Relaxed structures from a DFT study of interstitial O in amorphous In-Ga oxide (In:Ga = 1:1)

They can include metastable forms and reference structures, such as a clean host or a free molecule. Learned potentials proposed many of the starting structures, and made any amorphous part.

A periodic cell (Ga36In36O108), relaxed in r2SCAN:
180
Lattice="13.2056 0 0 0 13.2056 0 0 0 13.2056" pbc="T T T"
Ga 1.831 6.404 0.13
In 1.097 3.236 0.546
In 10.668 4.577 0.49
Ga 12.561 8.721 0.521
O 6.535 8.385 0.569
O 4.591 3.134 0.757
O 9.25 6.317 0.863
Ga 5.915 4.476 1.009
Ga 2.413 9.354 1.049
In 6.494 12.698 1.031
O 2.874 7.544 1.141
O 9.851 2.54 1.171
O 7.358 3.376 1.165
O 11.703 11.122 1.314
O 1.544 5.13 1.445
O 1.61 11.849 1.419
O 4.521 0.008 1.591
O 0.647 9.396 1.635
In 11.529 1.43 1.661
O 2.251 1.873 1.718
Ga 7.494 9.466 1.738
In 4.897 7.973 1.838
O 9.311 9.262 1.783
O 3.947 9.941 1.842
O 7.721 11.271 1.841
Ga 4.049 1.779 1.988
Ga 9.976 7.57 2.009
O 11.773 7.929 1.991
O 5.635 5.858 2.176
In 9.766 11.307 2.332
Ga 0.049 11.527 2.343
O 13.137 2.641 2.353
O 10.979 4.9 2.499
In 8.46 1.998 2.577
O 10.004 0.214 2.668
O 6.902 0.734 2.782
O 12.814 0.084 2.888
In 3.515 11.734 2.852
Ga 1.11 1.287 3.093
O 6.448 8.891 3.119
Ga 12.871 8.716 3.325
In 2.156 5.96 3.362
In 12.377 3.971 3.737
O 9.358 7.157 3.682
O 3.921 7.332 3.693
O 4.527 2.036 3.79
O 13.004 10.512 3.846
O 2.268 13.125 3.795
Ga 5.158 5.89 3.948
O 3.776 4.699 4.048
In 9.474 5.133 3.981
O 0.856 7.497 3.975
Ga 5.8 0.739 4.255
O 8.714 3.224 4.252
O 2.638 10.344 4.284
O 10.296 11.145 4.449
In 11.176 0.033 4.479
O 11.399 2.209 4.474
O 4.898 12.319 4.516
O 0.79 4.949 4.705
O 1.38 2.102 4.794
Ga 6.905 8.428 4.803
O 11.646 8.537 4.847
O 6.535 6.627 4.864
O 11.395 5.227 5.148
In 3.609 8.738 5.229
Ga 4.186 3.347 5.291
O 7.522 11.72 5.281
Ga 2.522 0.753 5.404
Ga 9.894 7.674 5.425
Ga 9.867 2.415 5.481
Ga 12.012 10.439 5.545
In 12.897 6.78 5.625
O 8.512 8.946 5.573
O 9.493 0.636 5.678
O 5.577 9.389 5.723
Ga 1.734 11.048 5.72
Ga 5.787 11.247 5.743
O 6.648 1.213 5.827
O 5.886 3.858 5.835
Ga 9.065 10.716 5.834
O 12.43 12.34 5.817
O 8.939 5.786 5.928
O 3.746 1.735 6.343
In 1.027 3.554 6.299
O 2.575 7.321 6.364
Ga 7.946 0.047 6.49
O 0.408 10.079 6.539
O 1.981 12.681 6.614
O 3.015 4.167 6.66
In 6.977 5.651 6.711
O 10.876 7.232 6.916
O 3.08 10.275 6.903
O 10.684 10.277 6.987
Ga 6.637 2.679 7.126
O 10.08 3.05 7.147
In 10.61 5.073 7.166
Ga 3.344 5.897 7.337
O 5.069 6.4 7.257
O 0.259 1.997 7.468
O 0.168 7.578 7.504
O 8.632 11.724 7.483
O 5.597 11.812 7.51
O 12.879 4.712 7.587
In 13.073 13.192 7.582
In 1.817 8.831 7.82
O 7.81 1.253 8.099
O 7.412 4.135 8.107
O 7.495 7.23 8.089
Ga 3.583 2.12 8.175
In 3.537 11.835 8.238
O 11.051 0.024 8.361
In 11.548 8.599 8.357
O 5.338 2.547 8.496
Ga 10.318 11.542 8.507
In 5.546 7.889 8.686
In 9.801 1.701 8.785
In 7.092 11.227 8.935
O 2.543 5.687 8.983
O 10.127 5.707 9.048
In 0.502 6.115 9
O 3.54 8.353 8.966
O 3.552 0.496 9.134
In 13.04 3.14 9.182
O 0.934 12.43 9.219
O 2.276 2.818 9.275
Ga 8.787 6.995 9.327
O 9.796 8.492 9.517
O 11.64 10.514 9.497
O 6.376 9.51 9.741
O 1.247 9.627 9.725
O 10.972 3.215 9.793
In 6.321 1.358 9.893
O 12.528 7.507 9.915
In 6.489 4.595 9.965
O 9.041 11.343 9.97
Ga 0.118 11.01 10.07
O 3.98 11.086 10.143
O 5.62 6.427 10.166
In 1.808 0.953 10.414
O 13.053 1.527 10.495
Ga 2.49 4.389 10.487
O 0.58 4.637 10.478
O 6.827 12.657 10.461
Ga 10.057 4.777 10.635
In 3.072 9.285 10.749
O 9.583 1.007 10.833
O 8.309 5.822 10.796
O 7.225 2.914 10.879
O 4.427 4.116 10.894
In 9.84 9.716 11.185
Ga 8.668 12.695 11.395
In 4.549 12.468 11.544
O 5.005 1.273 11.622
In 11.382 2.037 11.639
Ga 12.098 7.165 11.593
Ga 4.587 6.33 11.66
O 8.164 8.698 11.845
O 11.07 5.743 11.902
O 2.796 5.865 11.882
O 4.481 8.219 11.926
In 6.199 9.464 11.86
O 13.103 11.437 11.914
O 2.289 2.882 12.016
O 9.73 3.605 12.049
O 2.524 12.993 11.976
Ga 4.145 2.789 12.161
O 11.406 8.789 12.316
O 9.843 11.5 12.4
O 2.272 10.04 12.554
In 8.177 2.421 12.656
O 6.018 5.615 12.733
In 7.823 6.807 12.651
O 0.3 7.311 12.838
O 5.738 11.296 12.765
Ga 1.545 11.726 12.793
Ga 11.555 11.941 12.843
O 7.869 0.384 12.925
O 11.791 0.508 13.048
O 12.313 3.264 13.124

A periodic cell (Ga36In36O109), relaxed in r2SCAN:
181
Lattice="13.2056 0 0 0 13.2056 0 0 0 13.2056" pbc="T T T"
O 12.194 3.246 0.052
Ga 1.74 6.482 0.122
In 10.553 4.686 0.438
Ga 12.495 8.693 0.467
In 1.041 3.31 0.587
O 4.928 6.042 0.595
O 6.636 8.361 0.551
O 4.914 3.022 0.829
O 9.309 6.449 0.75
In 6.482 12.698 0.998
Ga 2.316 9.467 1.076
O 9.446 2.593 1.229
Ga 5.947 4.614 1.172
O 2.659 7.653 1.196
O 1.477 5.197 1.426
O 11.617 11.201 1.353
O 1.592 11.883 1.451
In 11.434 1.684 1.641
In 4.81 7.995 1.584
O 0.526 9.479 1.572
O 4.496 13.202 1.566
O 2.25 1.965 1.736
O 9.34 9.298 1.815
Ga 7.515 9.428 1.782
O 3.925 9.968 1.807
O 7.682 11.266 1.884
Ga 4.052 1.765 1.975
Ga 9.984 7.59 2.012
O 11.795 7.862 1.967
Ga 13.194 11.623 2.324
O 13.115 2.762 2.419
In 9.739 11.3 2.4
O 10.628 4.823 2.514
O 10.057 0.219 2.675
O 6.816 0.79 2.723
O 12.785 0.194 2.84
In 8.583 1.708 2.872
O 6.616 5.082 2.854
In 3.497 11.747 2.853
Ga 1.092 1.355 3.099
O 6.476 8.713 3.09
In 2.21 5.959 3.296
Ga 12.923 8.758 3.252
O 4.117 7.18 3.475
O 9.214 7.168 3.623
In 12.213 4.153 3.693
In 8.789 5.154 3.692
O 4.505 2.036 3.768
O 13.014 10.565 3.797
O 2.26 13.154 3.762
O 0.989 7.591 3.941
O 3.805 4.677 4.008
Ga 5.319 5.739 4.028
Ga 5.749 0.746 4.24
O 8.578 3.194 4.327
O 2.704 10.264 4.262
O 11.323 2.299 4.394
In 11.248 0.109 4.484
O 10.315 11.19 4.482
O 4.9 12.316 4.484
O 0.805 4.948 4.61
O 11.607 8.542 4.686
O 1.312 2.031 4.846
Ga 6.988 8.427 4.801
In 3.808 8.65 5.011
O 11.431 5.454 5.103
Ga 4.166 3.289 5.242
O 6.302 6.751 5.214
O 7.565 11.74 5.248
Ga 9.962 7.56 5.35
Ga 2.454 0.665 5.431
O 9.449 0.705 5.534
Ga 9.848 2.505 5.486
In 12.927 6.89 5.508
Ga 11.991 10.451 5.462
O 8.596 8.918 5.577
O 5.649 9.449 5.625
Ga 1.733 10.821 5.733
Ga 5.825 11.273 5.698
O 6.641 1.242 5.773
O 5.819 3.948 5.826
O 8.943 5.813 5.834
O 12.466 12.354 5.796
Ga 9.097 10.697 5.865
In 1 3.563 6.229
O 3.734 1.659 6.286
O 0.333 9.836 6.339
Ga 7.96 0.071 6.441
O 3.329 7.16 6.423
O 1.979 12.503 6.581
O 3.043 4.043 6.714
In 7.069 5.687 6.848
O 11.034 7.34 6.892
O 3.11 10.119 6.893
O 10.749 10.35 7.017
Ga 6.624 2.717 7.061
O 10.175 3.079 7.134
In 10.7 5.118 7.061
O 0.602 7.231 7.299
O 0.566 1.905 7.549
Ga 3.583 5.649 7.521
O 8.629 11.739 7.46
O 5.583 11.798 7.468
O 12.856 4.526 7.577
In 13.087 13.167 7.569
In 2.185 8.459 7.735
O 7.8 1.24 8.027
Ga 3.53 2.177 8.102
O 7.532 4.063 8.055
O 5.291 5.804 8.216
O 7.521 7.268 8.224
In 3.514 11.797 8.151
O 11.039 0.09 8.29
In 11.76 8.769 8.313
O 5.301 2.616 8.42
Ga 10.277 11.622 8.524
In 9.749 1.75 8.76
O 0.718 9.604 8.804
In 0.473 5.98 8.934
In 7.04 11.246 8.914
O 3.527 0.494 8.985
O 2.54 5.63 9.023
O 10.271 5.702 8.956
In 5.648 7.74 9.123
In 13.105 3.047 9.197
O 3.615 8.252 9.228
Ga 8.982 7.021 9.296
O 0.896 12.445 9.257
O 2.404 2.837 9.44
O 9.949 8.536 9.451
O 11.512 10.689 9.66
In 6.263 1.407 9.805
O 11.022 3.167 9.759
O 12.561 7.451 9.772
O 6.26 9.593 9.822
In 6.442 4.664 9.89
O 8.926 11.394 9.959
O 3.814 11.154 10.118
Ga 13.17 11.21 10.223
In 1.882 0.916 10.343
O 0.978 9.621 10.284
O 6.688 12.7 10.408
O 0.537 4.594 10.489
Ga 10.134 4.734 10.544
O 13.141 1.546 10.64
Ga 2.457 4.454 10.611
O 8.442 5.732 10.638
O 7.258 2.933 10.711
O 9.573 0.986 10.757
O 6.022 6.566 10.946
In 3.084 9.356 10.884
O 4.533 4.369 11.111
In 9.81 9.762 11.13
Ga 8.588 12.761 11.384
O 4.89 1.379 11.489
Ga 12.069 7.218 11.462
In 4.584 12.512 11.484
In 11.353 2.032 11.616
O 8.194 8.589 11.7
O 11.093 5.754 11.814
O 2.655 6.062 11.806
In 6.272 9.44 11.932
O 9.806 3.562 12.006
Ga 4.483 6.361 11.985
O 13.026 11.68 12.035
O 2.561 13.078 11.997
O 4.426 8.337 12.143
Ga 4.238 2.908 12.243
O 2.392 3.152 12.183
O 11.398 8.839 12.227
O 9.729 11.535 12.394
In 7.837 6.639 12.477
In 8.085 2.6 12.604
O 2.189 10.16 12.586
O 5.757 11.324 12.72
O 7.735 0.519 12.847
O 0.211 7.324 12.771
Ga 1.524 11.864 12.825
Ga 11.408 12.028 12.914
O 11.518 0.6 13.118
O 7.302 4.531 13.177

A periodic cell (Ga36In36O109), relaxed in HSE06:
181
Lattice="13.2056 0 0 0 13.2056 0 0 0 13.2056" pbc="T T T"
O 12.21 3.252 0.053
Ga 1.758 6.488 0.12
In 10.574 4.694 0.435
Ga 12.493 8.653 0.45
In 1.049 3.325 0.603
O 4.955 6.072 0.588
O 6.586 8.435 0.57
O 9.324 6.461 0.733
O 4.905 3.036 0.829
In 6.485 12.725 0.988
O 2.679 7.693 1.141
Ga 2.301 9.497 1.058
O 9.463 2.57 1.227
Ga 5.944 4.626 1.17
O 1.507 5.209 1.431
O 11.593 11.234 1.359
O 1.572 11.864 1.437
O 0.51 9.46 1.546
O 4.51 0.016 1.59
In 11.443 1.68 1.628
In 4.791 8.022 1.591
O 2.251 1.989 1.759
Ga 7.488 9.466 1.801
O 3.9 9.994 1.809
O 9.31 9.312 1.851
O 7.688 11.3 1.877
Ga 4.053 1.783 1.993
Ga 9.958 7.606 2.01
O 11.767 7.873 1.954
Ga 13.178 11.626 2.319
O 13.098 2.759 2.421
In 9.734 11.309 2.421
O 10.622 4.8 2.509
O 10.071 0.23 2.694
O 6.83 0.81 2.724
O 12.792 0.195 2.846
In 8.598 1.707 2.865
O 6.612 5.09 2.854
In 3.508 11.758 2.866
Ga 1.088 1.363 3.108
O 6.478 8.721 3.111
Ga 12.909 8.746 3.235
In 2.195 5.925 3.325
O 4.101 7.195 3.466
O 9.225 7.147 3.625
In 12.194 4.142 3.704
In 8.797 5.147 3.704
O 4.514 2.048 3.785
O 12.997 10.549 3.771
O 2.28 13.17 3.757
O 0.955 7.551 3.91
O 3.821 4.694 4.012
Ga 5.317 5.773 4.003
Ga 5.763 0.758 4.24
O 8.609 3.186 4.311
O 2.73 10.272 4.285
O 11.346 2.3 4.44
In 11.258 0.117 4.489
O 10.317 11.191 4.485
O 4.925 12.322 4.479
O 0.787 4.912 4.601
O 11.606 8.531 4.685
Ga 6.99 8.424 4.817
O 1.292 2.016 4.86
In 3.827 8.658 5.009
O 11.432 5.463 5.108
O 6.301 6.746 5.217
Ga 4.176 3.309 5.26
O 7.583 11.734 5.258
Ga 2.452 0.669 5.434
Ga 9.966 7.548 5.351
O 9.466 0.7 5.546
Ga 9.852 2.497 5.496
In 12.918 6.899 5.505
Ga 12.001 10.444 5.455
O 8.603 8.91 5.576
O 5.654 9.458 5.623
Ga 1.746 10.823 5.746
Ga 5.843 11.279 5.694
O 6.648 1.225 5.786
O 8.936 5.808 5.841
O 12.459 12.349 5.796
O 5.832 3.924 5.86
Ga 9.107 10.688 5.868
In 1.006 3.556 6.235
O 3.704 1.685 6.302
O 0.346 9.825 6.306
Ga 7.977 0.067 6.446
O 3.361 7.189 6.42
O 1.984 12.504 6.575
O 3.028 4.088 6.675
In 7.055 5.675 6.855
O 11.047 7.34 6.896
O 3.107 10.128 6.915
O 10.752 10.342 7.015
Ga 6.625 2.696 7.088
O 10.147 3.091 7.14
In 10.706 5.115 7.057
O 0.669 7.176 7.254
Ga 3.58 5.667 7.512
O 8.628 11.729 7.465
O 5.599 11.78 7.47
O 0.536 1.906 7.557
O 12.855 4.517 7.574
In 13.077 13.171 7.558
In 2.189 8.458 7.721
O 7.827 1.248 8.028
Ga 3.543 2.123 8.132
O 7.489 4.069 8.085
In 3.549 11.776 8.147
O 5.282 5.815 8.218
O 7.503 7.254 8.23
O 11.037 0.075 8.287
In 11.714 8.761 8.335
O 5.311 2.541 8.439
Ga 10.272 11.612 8.524
In 9.773 1.739 8.754
O 0.709 9.554 8.805
O 10.238 5.678 8.94
In 0.493 5.972 8.907
In 7.049 11.241 8.922
O 3.476 0.449 8.984
O 2.549 5.626 9.02
In 5.641 7.739 9.139
In 13.095 3.054 9.197
O 3.616 8.268 9.214
Ga 8.965 6.998 9.287
O 0.834 12.44 9.254
O 2.417 2.811 9.445
O 9.928 8.51 9.48
O 11.501 10.659 9.646
O 12.549 7.416 9.741
In 6.312 1.416 9.849
O 11.019 3.164 9.764
O 6.285 9.585 9.826
In 6.422 4.665 9.899
O 8.932 11.378 9.957
O 3.833 11.151 10.116
O 0.971 9.62 10.242
Ga 13.144 11.194 10.225
In 1.84 0.891 10.318
O 6.717 12.705 10.399
O 0.553 4.593 10.457
Ga 10.134 4.733 10.544
O 13.132 1.564 10.637
Ga 2.467 4.447 10.605
O 9.584 0.987 10.745
O 7.248 2.959 10.749
O 8.453 5.741 10.654
O 6.026 6.549 10.945
In 3.078 9.366 10.864
O 4.529 4.352 11.099
In 9.791 9.747 11.143
Ga 12.079 7.201 11.439
Ga 8.597 12.767 11.375
O 4.891 1.371 11.49
In 4.562 12.523 11.475
In 11.356 2.042 11.619
O 11.107 5.741 11.805
O 2.672 6.053 11.811
O 8.177 8.606 11.756
In 6.26 9.468 11.937
O 9.819 3.564 12.017
Ga 4.488 6.384 11.988
O 13.011 11.676 12.029
O 2.537 13.075 11.971
O 4.436 8.351 12.084
Ga 4.231 2.903 12.239
O 2.392 3.171 12.202
O 11.408 8.821 12.203
O 9.735 11.537 12.371
In 7.85 6.639 12.472
In 8.1 2.617 12.621
O 2.189 10.174 12.561
O 5.75 11.361 12.707
O 7.736 0.54 12.836
O 0.208 7.291 12.761
Ga 1.51 11.866 12.814
Ga 11.399 12.036 12.914
O 11.52 0.607 13.109
O 7.317 4.537 13.201

A periodic cell (Ga36In36O108), relaxed in r2SCAN:
180
Lattice="13.2056 0 0 0 13.2056 0 0 0 13.2056" pbc="T T T"
O 12.216 3.192 0.045
O 7.318 4.495 0.005
Ga 1.724 6.5 0.143
In 10.563 4.629 0.455
Ga 12.479 8.765 0.529
In 1.056 3.307 0.605
O 4.938 6.043 0.598
O 6.593 8.373 0.576
O 4.9 3.026 0.836
O 9.315 6.405 0.752
In 6.513 12.688 1.023
Ga 2.331 9.469 1.052
O 9.515 2.549 1.205
Ga 5.94 4.607 1.179
O 2.675 7.655 1.205
O 11.685 11.122 1.28
O 1.465 5.205 1.445
O 1.595 11.861 1.398
In 11.491 1.605 1.587
In 4.805 7.997 1.631
O 0.567 9.467 1.635
O 4.514 13.199 1.572
O 2.261 1.961 1.744
O 9.337 9.263 1.776
Ga 7.511 9.412 1.796
O 3.924 9.979 1.806
O 7.707 11.248 1.903
Ga 4.062 1.76 1.992
Ga 9.993 7.561 1.993
O 11.797 7.894 2.019
In 9.785 11.256 2.338
Ga 0.023 11.573 2.321
O 13.113 2.743 2.427
O 10.638 4.81 2.526
O 10.099 0.173 2.618
O 6.837 0.787 2.736
O 12.808 0.154 2.829
In 8.632 1.663 2.838
O 6.606 5.105 2.86
In 3.51 11.742 2.861
Ga 1.098 1.347 3.102
O 6.473 8.691 3.106
In 2.207 5.963 3.313
Ga 12.939 8.738 3.317
O 4.08 7.204 3.52
O 9.242 7.143 3.609
In 12.201 4.12 3.718
In 8.775 5.126 3.673
O 4.512 2.036 3.788
O 13.018 10.553 3.836
O 2.268 13.15 3.757
O 3.815 4.686 4.023
Ga 5.306 5.776 4.017
O 1.018 7.596 4.02
Ga 5.772 0.755 4.253
O 8.593 3.151 4.283
O 2.695 10.29 4.303
O 11.338 2.265 4.414
O 10.315 11.168 4.438
In 11.244 0.073 4.459
O 4.887 12.34 4.511
O 0.801 4.959 4.631
O 1.373 2.067 4.827
Ga 6.916 8.446 4.837
O 11.676 8.516 4.796
O 11.441 5.451 5.128
In 3.706 8.639 5.11
Ga 4.193 3.322 5.273
O 6.216 6.776 5.261
Ga 9.926 7.549 5.323
O 7.538 11.718 5.255
Ga 2.524 0.708 5.404
O 9.435 0.672 5.5
Ga 9.84 2.471 5.472
O 8.556 8.909 5.544
Ga 12.023 10.453 5.517
In 12.967 6.831 5.579
O 5.576 9.46 5.645
Ga 5.794 11.282 5.733
O 6.645 1.225 5.801
O 5.867 3.919 5.845
O 8.882 5.733 5.782
Ga 9.084 10.686 5.82
Ga 1.765 10.915 5.768
O 12.45 12.364 5.803
In 1.037 3.575 6.242
O 3.759 1.713 6.314
Ga 7.962 0.046 6.447
O 3.02 7.217 6.485
O 0.373 10.018 6.532
O 2.021 12.592 6.582
O 3.06 4.103 6.738
In 7.028 5.645 6.831
O 10.817 7.283 6.92
O 3.094 10.178 6.959
O 10.697 10.303 6.956
Ga 6.656 2.693 7.095
O 10.163 3.048 7.125
In 10.634 5.091 7.054
O 0.508 1.945 7.52
O 0.307 7.515 7.46
O 8.644 11.733 7.455
O 5.604 11.812 7.507
O 12.896 4.627 7.561
Ga 3.507 5.752 7.563
In 13.111 13.178 7.566
In 2.015 8.657 7.892
O 7.815 1.231 8.039
Ga 3.558 2.22 8.129
O 7.546 4.065 8.082
O 5.247 5.81 8.188
O 7.533 7.207 8.211
In 3.53 11.829 8.217
O 11.063 0.054 8.291
In 11.615 8.654 8.289
O 5.332 2.632 8.467
Ga 10.336 11.566 8.484
In 9.776 1.708 8.761
In 7.095 11.231 8.925
O 3.575 0.536 9.022
O 10.353 5.697 8.989
In 0.401 6.058 9.002
O 2.454 5.675 9.052
In 5.687 7.729 9.121
O 3.689 8.239 9.144
In 13.109 3.088 9.175
O 0.98 12.416 9.196
Ga 8.978 6.95 9.292
O 2.382 2.86 9.428
O 11.698 10.552 9.421
O 9.886 8.496 9.505
O 11.031 3.148 9.746
O 1.333 9.624 9.687
In 6.267 1.363 9.83
O 6.37 9.561 9.836
In 6.407 4.622 9.876
O 12.575 7.582 9.886
O 9.044 11.345 9.943
Ga 0.165 10.985 10.041
O 3.948 11.155 10.156
In 1.88 0.908 10.329
O 6.807 12.681 10.439
O 0.497 4.61 10.51
O 13.147 1.536 10.568
Ga 2.421 4.466 10.623
Ga 10.162 4.709 10.562
O 8.464 5.686 10.643
O 7.24 2.91 10.732
O 9.611 0.967 10.768
In 3.101 9.339 10.812
O 6.034 6.519 10.948
O 4.506 4.355 11.102
In 9.757 9.711 11.181
Ga 8.623 12.744 11.388
O 4.912 1.359 11.533
Ga 12.043 7.229 11.546
In 11.389 1.992 11.598
In 4.574 12.508 11.571
O 11.117 5.725 11.847
O 2.642 6.049 11.835
O 8.172 8.551 11.78
In 6.254 9.428 11.946
O 13.066 11.505 11.867
O 9.832 3.525 12.003
Ga 4.478 6.361 11.987
O 2.536 13.058 11.987
O 4.422 8.32 12.096
Ga 4.228 2.901 12.245
O 2.379 3.137 12.179
O 11.354 8.846 12.296
O 9.76 11.516 12.403
In 7.832 6.584 12.479
O 2.189 10.11 12.542
In 8.103 2.576 12.599
O 0.196 7.372 12.834
O 5.781 11.318 12.755
Ga 1.5 11.808 12.765
Ga 11.495 11.944 12.813
O 7.784 0.501 12.88
O 11.683 0.511 13.061

A periodic cell (Ga36In36O108), relaxed in HSE06:
180
Lattice="13.2056 0 0 0 13.2056 0 0 0 13.2056" pbc="T T T"
O 12.231 3.198 0.049
O 7.332 4.504 0.024
Ga 1.755 6.5 0.138
In 10.583 4.634 0.454
Ga 12.482 8.691 0.509
In 1.064 3.321 0.616
O 4.98 6.086 0.591
O 6.522 8.502 0.599
O 9.328 6.417 0.732
O 4.895 3.043 0.835
Ga 2.309 9.507 1.042
In 6.515 12.727 1.01
O 2.7 7.701 1.142
O 9.529 2.536 1.205
Ga 5.94 4.624 1.175
O 11.65 11.169 1.298
O 1.508 5.213 1.448
O 1.561 11.833 1.386
O 4.525 0.019 1.593
In 11.498 1.603 1.578
In 4.784 8.037 1.646
O 0.539 9.439 1.603
O 2.262 1.987 1.765
O 9.298 9.284 1.817
Ga 7.476 9.471 1.824
O 3.889 10.011 1.821
O 7.709 11.3 1.907
Ga 4.063 1.783 2.012
Ga 9.955 7.583 1.989
O 11.761 7.893 2.009
Ga 13.2 11.582 2.321
O 13.099 2.743 2.428
In 9.776 11.274 2.363
O 10.629 4.784 2.521
O 10.11 0.194 2.641
O 6.844 0.82 2.734
O 12.815 0.162 2.838
In 8.642 1.669 2.831
O 6.606 5.113 2.859
In 3.523 11.761 2.881
Ga 1.095 1.358 3.11
O 6.472 8.698 3.129
In 2.195 5.929 3.343
Ga 12.918 8.725 3.297
O 4.062 7.22 3.513
O 9.249 7.122 3.611
In 12.183 4.109 3.727
In 8.782 5.118 3.687
O 4.514 2.046 3.811
O 13.003 10.534 3.812
O 2.289 13.172 3.754
O 3.836 4.699 4.008
Ga 5.305 5.809 3.99
O 0.981 7.556 3.984
Ga 5.784 0.77 4.255
O 8.622 3.144 4.272
O 2.718 10.305 4.33
O 10.317 11.175 4.437
In 11.251 0.085 4.468
O 11.36 2.268 4.46
O 4.916 12.346 4.509
O 0.779 4.935 4.628
O 1.353 2.061 4.837
O 11.673 8.505 4.792
Ga 6.916 8.44 4.855
O 11.44 5.453 5.132
In 3.721 8.652 5.107
Ga 4.196 3.35 5.291
O 6.21 6.77 5.264
Ga 9.928 7.548 5.32
O 7.558 11.714 5.262
Ga 2.517 0.72 5.41
O 9.452 0.67 5.515
Ga 9.845 2.465 5.483
O 8.561 8.905 5.54
Ga 12.036 10.447 5.51
In 12.958 6.833 5.566
O 5.579 9.468 5.645
Ga 5.817 11.287 5.729
O 6.65 1.206 5.816
O 8.868 5.722 5.788
Ga 9.098 10.68 5.819
Ga 1.782 10.929 5.784
O 12.45 12.358 5.795
O 5.873 3.893 5.88
In 1.043 3.57 6.25
O 3.723 1.748 6.337
Ga 7.981 0.042 6.454
O 3.024 7.257 6.477
O 0.391 10.011 6.504
O 2.02 12.604 6.58
O 3.037 4.175 6.668
In 7.013 5.634 6.838
O 10.809 7.279 6.92
O 10.702 10.291 6.942
In 10.633 5.089 7.044
O 3.094 10.195 6.983
Ga 6.653 2.668 7.123
O 10.137 3.06 7.131
O 0.317 7.504 7.438
O 0.475 1.951 7.526
Ga 3.505 5.777 7.541
O 8.651 11.723 7.457
O 5.636 11.789 7.512
In 13.104 13.184 7.546
O 12.901 4.621 7.558
In 2.006 8.668 7.88
O 7.849 1.237 8.039
O 7.493 4.068 8.113
Ga 3.579 2.136 8.172
O 5.235 5.828 8.178
O 7.516 7.196 8.218
In 3.595 11.794 8.223
O 11.066 0.032 8.277
In 11.595 8.622 8.299
O 5.347 2.534 8.494
Ga 10.347 11.541 8.476
In 9.809 1.686 8.75
In 7.129 11.216 8.931
O 3.52 0.471 9.034
O 2.472 5.67 9.039
O 10.324 5.667 8.97
In 0.435 6.047 8.971
In 5.679 7.728 9.139
O 3.689 8.261 9.123
In 13.098 3.095 9.176
O 0.903 12.427 9.201
Ga 8.966 6.922 9.278
O 2.399 2.827 9.426
O 11.704 10.511 9.387
O 9.896 8.446 9.545
O 11.028 3.139 9.749
O 1.335 9.632 9.677
O 6.393 9.555 9.839
In 6.333 1.357 9.886
In 6.378 4.61 9.883
O 12.589 7.545 9.859
O 9.076 11.3 9.931
Ga 0.144 10.972 10.032
O 3.97 11.152 10.171
In 1.829 0.879 10.305
O 6.883 12.678 10.423
O 0.527 4.608 10.476
O 13.14 1.568 10.579
Ga 2.445 4.452 10.612
Ga 10.162 4.697 10.556
O 8.475 5.68 10.647
O 9.637 0.955 10.752
O 7.229 2.93 10.777
In 3.095 9.348 10.792
O 6.035 6.49 10.942
O 4.5 4.319 11.075
In 9.738 9.678 11.196
Ga 8.645 12.744 11.38
O 4.913 1.338 11.536
Ga 12.051 7.203 11.516
In 11.389 1.997 11.604
In 4.511 12.516 11.593
O 11.123 5.707 11.834
O 2.673 6.038 11.837
O 8.148 8.551 11.83
In 6.244 9.47 11.946
O 13.038 11.496 11.861
O 9.844 3.522 12.013
Ga 4.49 6.399 11.994
O 4.44 8.336 12.023
O 2.489 13.06 11.974
Ga 4.224 2.888 12.241
O 2.384 3.153 12.198
O 11.366 8.815 12.275
O 9.757 11.506 12.381
In 7.855 6.564 12.457
O 2.195 10.129 12.523
In 8.117 2.594 12.623
O 5.772 11.369 12.739
O 0.194 7.313 12.821
Ga 1.464 11.803 12.756
Ga 11.478 11.948 12.818
O 7.791 0.526 12.87
O 11.668 0.516 13.057
